Relaxed surfaces of BaRuO3 (P63/mmc)

Miller indices refer to the conventional cell with roughly a = 5.8 Å, c = 9.6 Å. A slab's termination, or an adsorbate's site, needn't be the most stable one. Unless it was free, the lattice is the bulk crystal's, which may come from another functional.

A (10-10) slab (8 Ba, 24 O and 8 Ru atoms), relaxed in RPBE:
40
Lattice="5.85 0 0 0 9.6678 0 0 0 25.9325" pbc="T T F"
O 2.925 4.67 8.208
Ba 0 5.126 8.223
O 1.578 7.163 8.882
O 4.272 7.163 8.882
Ba 2.925 2.473 9.721
O 0 2.571 9.659
Ru 2.925 5.931 9.658
Ru 2.925 8.462 9.675
O 1.518 0.066 10.201
O 4.332 0.066 10.201
O 1.445 4.886 10.624
O 4.405 4.886 10.624
Ru 0 1.073 11.08
Ba 0 7.272 11.309
O 2.925 7.348 11.254
Ru 0 3.669 11.359
O 1.346 2.302 11.99
O 4.504 2.302 11.99
O 0 9.51 12.759
Ba 2.925 0.093 12.908
Ba 2.925 4.928 13.025
O 0 4.677 13.173
O 1.345 7.136 13.943
O 4.505 7.136 13.943
Ba 0 2.44 14.624
Ru 0 8.505 14.573
O 2.925 2.516 14.679
Ru 0 5.906 14.854
O 1.445 0.053 15.308
O 4.405 0.053 15.308
O 1.518 4.9 15.732
O 4.332 4.9 15.732
Ba 2.925 7.308 16.213
Ru 2.925 1.098 16.275
Ru 2.925 3.629 16.259
O 0 7.406 16.273
O 1.578 2.33 17.052
O 4.272 2.33 17.052
Ba 0 0.293 17.71
O 2.925 9.504 17.725

A (10-10) slab with H added as an adsorbate (8 Ba, 1 H, 24 O and 8 Ru atoms, net moment 0.4 μB), relaxed in RPBE with the first 24 atoms held:
41
Lattice="5.85 0 0 0 9.6678 0 0 0 25.9325" pbc="T T F"
O 2.925 4.67 6.958
Ba 0 5.126 6.973
O 1.578 7.163 7.632
O 4.272 7.163 7.632
O 0 2.571 8.409
Ru 2.925 5.931 8.408
Ru 2.925 8.462 8.425
Ba 2.925 2.473 8.471
O 1.518 0.066 8.951
O 4.332 0.066 8.951
O 1.445 4.886 9.374
O 4.405 4.886 9.374
Ru 0 1.073 9.83
O 2.925 7.348 10.004
Ru 0 3.669 10.109
Ba 0 7.272 10.059
O 1.346 2.302 10.74
O 4.504 2.302 10.74
O 0 9.51 11.509
Ba 2.925 0.093 11.658
Ba 2.925 4.928 11.775
O 0 4.677 11.923
O 1.345 7.136 12.693
O 4.505 7.136 12.693
Ru 0 8.514 13.323
Ba 0 2.454 13.356
O 2.926 2.518 13.446
Ru 0 5.898 13.608
O 1.466 0.024 14.084
O 4.385 0.024 14.085
O 1.52 4.935 14.518
O 4.331 4.935 14.518
Ba 2.926 7.297 14.922
Ru 2.925 1.162 14.966
Ru 2.925 3.671 15.029
O 0.001 7.417 15.026
O 1.572 2.348 15.809
O 4.279 2.347 15.808
Ba 0.001 0.302 16.357
O 2.923 9.538 16.743
H 2.928 0.539 17.447

A (10-10) slab with O added as an adsorbate (8 Ba, 25 O and 8 Ru atoms, net moment 0.5 μB), relaxed in RPBE with the first 24 atoms held:
41
Lattice="5.85 0 0 0 9.6678 0 0 0 25.9325" pbc="T T F"
O 2.925 4.67 6.958
Ba 0 5.126 6.973
O 1.578 7.163 7.632
O 4.272 7.163 7.632
O 0 2.571 8.409
Ru 2.925 5.931 8.408
Ru 2.925 8.462 8.425
Ba 2.925 2.473 8.471
O 1.518 0.066 8.951
O 4.332 0.066 8.951
O 1.445 4.886 9.374
O 4.405 4.886 9.374
Ru 0 1.073 9.83
O 2.925 7.348 10.004
Ru 0 3.669 10.109
Ba 0 7.272 10.059
O 1.346 2.302 10.74
O 4.504 2.302 10.74
O 0 9.51 11.509
Ba 2.925 0.093 11.658
Ba 2.925 4.928 11.775
O 0 4.677 11.923
O 1.345 7.136 12.693
O 4.505 7.136 12.693
Ru 0 8.48 13.345
Ba 0 2.455 13.445
O 2.926 2.397 13.535
Ru 0.001 5.882 13.532
O 1.417 0.029 14.074
O 4.434 0.028 14.077
O 1.492 4.767 14.244
O 4.361 4.767 14.247
Ru 2.925 1.051 15.045
O 0.001 7.325 14.982
Ru 2.926 3.657 15.218
Ba 2.926 7.088 15.152
O 1.602 2.272 15.874
O 4.247 2.272 15.876
Ba 0 0.288 16.55
O 2.923 9.429 16.466
O 2.924 4.798 16.605

A (10-10) slab with CO added as an adsorbate (8 Ba, 1 C, 25 O and 8 Ru atoms, net moment 1.6 μB), relaxed in RPBE with the first 24 atoms held:
42
Lattice="5.85 0 0 0 9.6678 0 0 0 25.9325" pbc="T T F"
O 2.925 4.67 6.958
Ba 0 5.126 6.973
O 1.578 7.163 7.632
O 4.272 7.163 7.632
O 0 2.571 8.409
Ru 2.925 5.931 8.408
Ru 2.925 8.462 8.425
Ba 2.925 2.473 8.471
O 1.518 0.066 8.951
O 4.332 0.066 8.951
O 1.445 4.886 9.374
O 4.405 4.886 9.374
Ru 0 1.073 9.83
O 2.925 7.348 10.004
Ru 0 3.669 10.109
Ba 0 7.272 10.059
O 1.346 2.302 10.74
O 4.504 2.302 10.74
O 0 9.51 11.509
Ba 2.925 0.093 11.658
Ba 2.925 4.928 11.775
O 0 4.677 11.923
O 1.345 7.136 12.693
O 4.505 7.136 12.693
Ru 0 8.491 13.328
Ba 5.847 2.473 13.455
O 2.92 2.438 13.571
Ru 5.849 5.894 13.568
O 1.432 0.021 14.063
O 4.418 0.025 14.058
O 1.468 4.822 14.316
O 4.376 4.819 14.308
Ru 2.923 1.027 15.034
Ba 2.925 7.229 14.999
O 5.847 7.352 14.99
Ru 2.922 3.752 15.274
O 1.627 2.262 15.862
O 4.219 2.265 15.859
O 2.931 9.413 16.471
Ba 5.847 0.305 16.552
C 2.927 4.628 16.889
O 2.933 5.162 17.94

A (11-22) slab (20 Ba, 60 O and 20 Ru atoms), relaxed in r2SCAN with the first 32 atoms held:
100
Lattice="9.9552 0 0 0 11.1369 0 0 0 28.0164" pbc="T T F"
Ru 6.637 0.178 12.256
Ru 8.296 5.746 12.256
O 9.064 3.958 12.732
O 5.869 9.527 12.732
Ba 0 1.119 12.823
O 4.978 1.119 12.823
O 0 6.687 12.823
Ba 4.978 6.687 12.823
O 4.087 3.848 12.914
O 0.891 9.417 12.914
Ru 3.318 2.06 13.39
Ru 1.659 7.629 13.39
O 2.489 0.377 14.054
O 7.466 0.377 14.054
O 1.782 3.162 14.054
Ba 6.637 3.162 14.054
O 2.489 5.946 14.054
O 7.466 5.946 14.054
O 3.195 8.73 14.054
Ba 8.296 8.73 14.054
Ru 3.318 4.263 14.717
Ru 1.659 9.831 14.717
O 4.087 2.475 15.193
O 0.891 8.043 15.193
Ba 0 5.204 15.285
O 4.978 5.204 15.285
O 0 10.773 15.285
Ba 4.978 10.773 15.285
O 9.064 2.365 15.376
O 5.869 7.934 15.376
Ru 8.296 0.577 15.852
Ru 6.637 6.146 15.852
O 4.798 4.146 7.812
O 0.175 9.716 7.816
O 0.741 1.355 8.07
O 4.235 6.923 8.07
Ba 0.204 4.029 8.241
Ba 4.771 9.597 8.242
Ru 3.473 5.095 8.52
Ru 1.504 10.663 8.521
O 3.221 0.568 8.985
O 1.756 6.135 8.986
O 7.658 3.236 9.13
O 7.273 8.804 9.13
Ba 8.381 0.476 9.24
Ba 6.55 6.045 9.24
O 2.475 3.431 9.263
O 2.501 8.999 9.265
Ru 1.735 1.651 9.772
Ru 3.242 7.218 9.773
Ba 4.958 2.602 10.322
O 4.066 5.427 10.321
Ba 0.021 8.17 10.32
O 0.912 10.997 10.322
O 9.055 5.35 10.383
O 5.877 10.918 10.383
O 0.082 2.606 10.475
O 4.895 8.173 10.476
Ru 8.305 3.521 10.907
Ru 6.627 9.089 10.907
O 6.757 4.627 11.545
O 8.175 10.195 11.544
O 2.569 1.812 11.565
O 7.504 1.853 11.565
O 2.408 7.379 11.566
O 7.429 7.421 11.565
Ba 1.665 4.638 11.661
Ba 3.313 10.207 11.662
Ba 1.571 1.707 16.448
Ba 3.407 7.275 16.448
O 2.475 4.43 16.526
O 7.458 4.451 16.48
O 2.503 9.998 16.526
O 7.474 10.019 16.48
O 6.753 1.648 16.559
O 8.179 7.216 16.559
Ru 8.262 2.8 17.258
Ru 6.671 8.368 17.259
Ba 4.95 3.723 17.634
Ba 0.027 9.292 17.633
O 9.013 0.978 17.659
O 9.891 3.882 17.687
O 5.92 6.546 17.659
O 5.042 9.452 17.686
O 4.079 1.03 17.883
O 0.898 6.598 17.881
Ru 1.616 4.673 18.406
Ru 3.361 10.241 18.406
Ba 6.589 0.182 18.927
O 7.341 3.11 18.852
Ba 8.343 5.75 18.927
O 7.592 8.678 18.852
O 2.278 2.958 19.097
O 3.348 5.447 19.113
O 2.702 8.527 19.098
O 1.628 11.015 19.112
Ru 2.88 1.25 19.376
Ru 2.096 6.82 19.376
O 0.954 5.392 20.095
O 4.021 10.959 20.095

A (11-21) slab (16 Ba, 48 O and 16 Ru atoms, net moment 1.6 μB), relaxed in r2SCAN with the first 34 atoms held:
80
Lattice="9.9552 0 0 4.9776 9.9626 0 0 0 27.9786" pbc="T T F"
O 9.064 5.637 11.824
Ba 3.318 0.625 11.926
O 8.173 0.625 11.926
O 4.087 5.576 12.027
Ru 6.637 1.856 12.296
O 4.978 2.909 12.613
Ba 9.955 2.909 12.613
O 7.466 7.89 12.613
O 12.444 7.89 12.613
Ru 3.318 3.961 12.931
O 5.869 0.242 13.199
Ba 6.637 5.192 13.301
O 11.737 5.192 13.301
O 0.891 0.18 13.403
Ru 3.318 6.423 13.672
O 2.489 2.494 13.989
O 7.466 2.494 13.989
O 4.978 7.476 13.989
Ba 9.955 7.476 13.989
Ru 6.637 8.528 14.306
O 4.087 4.809 14.575
O 8.173 9.759 14.677
Ba 13.274 9.759 14.677
O 9.064 4.747 14.779
Ru 1.659 1.027 15.048
Ba 4.978 2.08 15.365
O 9.955 2.08 15.365
O 7.466 7.061 15.365
O 12.444 7.061 15.365
Ru 8.296 3.132 15.682
O 5.869 9.375 15.951
O 6.76 4.363 16.053
Ba 11.614 4.363 16.053
O 10.846 9.314 16.155
O 10.649 1.762 8.067
Ba 9.758 9.103 8.786
O 5.008 9.193 8.808
Ru 1.555 0.244 8.954
O 3.189 1.513 9.157
Ba 8.367 1.159 9.278
O 9.154 6.496 9.271
Ru 1.568 2.626 9.565
O 9.966 3.736 9.848
O 12.213 8.619 9.877
O 7.496 8.835 9.952
Ba 4.951 3.631 10.102
Ru 8.366 4.875 10.195
O 6.694 5.98 10.476
O 5.842 1.007 10.564
Ba 11.478 6.05 10.689
Ru 8.231 7.211 10.892
O 7.46 3.275 11.033
O 2.483 3.354 11.157
Ba 4.985 8.097 11.191
O 9.876 8.335 11.301
Ru 11.599 9.348 11.547
Ru 8.276 5.623 16.483
O 7.457 1.621 16.587
O 9.96 6.694 16.641
O 2.539 1.714 16.658
Ba 4.947 6.712 16.812
Ru 11.6 7.711 17.084
O 8.987 3.937 17.331
O 13.133 8.931 17.428
O 4.087 3.983 17.507
Ba 8.441 8.89 17.523
Ru 6.679 0.279 17.857
O 5.025 1.356 17.983
O 12.352 6.18 18.014
O 7.431 6.302 17.965
Ba 9.964 1.382 18.183
Ru 3.271 2.222 18.478
O 10.887 8.646 18.638
O 1.778 3.43 18.713
Ba 6.505 3.679 18.863
Ru 3.315 4.802 19.037
O 2.458 0.766 19.187
O 7.527 1.17 19.214
O 4.711 5.839 19.461
O 4.036 3.194 19.947

A (0001) slab (8 Ba, 24 O and 8 Ru atoms, net moment 4.2 μB), relaxed in r2SCAN with the first 20 atoms held:
40
Lattice="5.7476 0 0 -2.8738 4.9776 0 0 0 33.5927" pbc="T T F"
Ru 2.874 1.659 12.67
Ba 0 0 13.769
O 2.874 0 13.769
O -1.437 2.489 13.769
O 1.437 2.489 13.769
Ru 0 3.318 14.868
Ba 2.874 1.659 16.154
O 0 1.782 16.154
O -1.33 4.087 16.154
O 1.33 4.087 16.154
Ru 0 3.318 17.439
Ba 0 0 18.538
O 2.874 0 18.538
O -1.437 2.489 18.538
O 1.437 2.489 18.538
Ru 2.874 1.659 19.637
O 1.543 0.891 20.923
O 4.204 0.891 20.923
O 2.874 3.195 20.923
Ba 0 3.318 20.923
Ru 0 3.318 8.392
O 2.874 0.121 8.686
O 1.542 2.428 8.686
O 4.206 2.428 8.686
Ba 0 0 9.441
Ru 2.874 1.659 9.969
O 1.55 0.895 11.352
O 4.197 0.895 11.352
O 2.874 3.187 11.352
Ba 0 3.318 11.599
Ru 2.874 1.659 22.245
O 2.874 0.042 23.271
O 1.473 2.468 23.271
O 4.274 2.468 23.271
Ba 0 0 23.38
Ru 0 3.318 24.647
O 0 1.725 25.522
O -1.38 4.115 25.522
O 1.38 4.115 25.522
Ba 2.874 1.659 25.721
